Relaxed point defects in Ba2Ru7O18 (P-1)

Each is one defect in a periodic cell, named by the atoms that it adds and removes. Nearby atoms may have rearranged, and its site needn't be the most stable one. Unless it was free, the lattice is the bulk crystal's, which may come from another functional.

One O vacancy (Ba8O71Ru28), relaxed in r2SCAN:
107
Lattice="3.1464 5.7348 7.4152 7.3147 0.7916 -7.4766 5.3043 8.7671 -22.3781" pbc="T T T"
O 12.795 10.195 -27.996
Ru 12.384 11.585 -24.702
O 13.767 12.547 -23.773
O 11.838 10.634 -23.034
O 7.202 8.812 -22.905
Ru 12.088 8.863 -22.435
O 10.177 8.804 -21.865
Ba 12.026 13.147 -21.492
O 10.008 11.206 -20.661
O 12.235 9.481 -20.535
Ru 10.198 9.365 -20.035
O 8.334 9.082 -19.893
O 10.462 7.382 -19.508
Ru 6.892 10.25 -19.489
O 14.153 13.886 -19.537
O 6.393 6.935 -19.048
O 12.398 11.762 -18.803
O 8.091 11.541 -18.541
O 10.484 9.88 -18.264
Ru 9.971 6.519 -17.794
O 6.448 9.406 -17.81
Ru 13.652 13.031 -17.825
O 12.256 14.231 -17.451
O 8.574 7.703 -17.406
Ru 6.677 7.452 -17.287
Ru 10.359 13.954 -17.337
Ru 11.73 10.761 -17.201
O 4.64 7.377 -16.818
O 10.512 12.114 -16.674
O 6.812 5.604 -16.63
O 9.494 5.323 -16.358
O 13.184 11.833 -16.391
Ba 8.539 10.11 -15.862
O 11.354 9.844 -15.596
O 6.681 8.047 -15.473
Ru 8.461 14.488 -14.985
O 9.651 8.011 -14.409
O 4.963 6.245 -14.276
O 8.706 12.679 -14.33
Ba 7.817 5.926 -13.994
Ba 11.531 12.424 -14.036
O 6.847 10.733 -13.522
O 9.523 10.438 -13.229
O 11.689 8.69 -13.082
Ru 4.607 5.302 -12.701
Ru 8.306 11.797 -12.713
Ru 9.668 8.584 -12.583
O 7.768 8.341 -12.464
O 9.923 6.61 -12.063
Ru 6.372 9.534 -12.096
O 5.845 6.187 -11.629
O 11.855 10.993 -11.351
O 8.168 4.487 -11.337
O 3.933 4.296 -11.089
O 7.623 10.803 -11.115
O 9.946 9.107 -10.823
Ru 9.416 5.756 -10.357
O 5.875 8.68 -10.389
O 8.023 6.953 -9.979
Ru 6.124 6.704 -9.869
Ru 7.492 3.489 -9.735
Ru 11.18 9.99 -9.749
O 4.101 6.6 -9.367
O 6.269 4.849 -9.223
O 8.943 4.559 -8.919
Ba 4.267 2.863 -8.422
Ba 7.964 9.371 -8.441
O 7.097 2.603 -8.116
O 10.8 9.071 -8.148
O 6.142 7.286 -8.041
Ru 4.239 7.253 -7.486
O 9.09 7.255 -6.964
O 4.45 5.456 -6.851
Ba 7.277 5.205 -6.657
O 2.619 3.464 -6.061
O 6.298 9.959 -6.084
O 5.318 3.195 -5.802
O 8.974 9.677 -5.802
O 11.143 7.922 -5.628
Ru 4.076 4.525 -5.255
Ru 5.461 1.345 -5.118
Ru 9.1 7.818 -5.137
O 3.562 1.097 -4.992
O 7.206 7.561 -5.019
Ru 2.142 2.265 -4.625
O 9.305 5.833 -4.59
Ru 5.82 8.766 -4.647
O 5.31 5.389 -4.159
O 3.395 3.532 -3.652
O 5.851 2 -3.455
O 9.397 8.338 -3.381
O 1.649 1.419 -2.905
Ru 8.803 4.95 -2.883
O 5.314 7.914 -2.94
O 7.433 6.146 -2.531
Ru 5.548 5.915 -2.384
O 3.545 5.818 -1.907
O 5.749 4.102 -1.704
Ba 3.788 2.154 -0.986
O 5.587 6.525 -0.567
Ru 3.682 6.486 -0.025
O 8.606 6.465 0.446
O 3.863 4.687 0.619
O 2.003 2.727 1.462
Ru 3.46 3.789 2.229
O 4.716 4.668 3.304
O 3.035 5.084 5.589
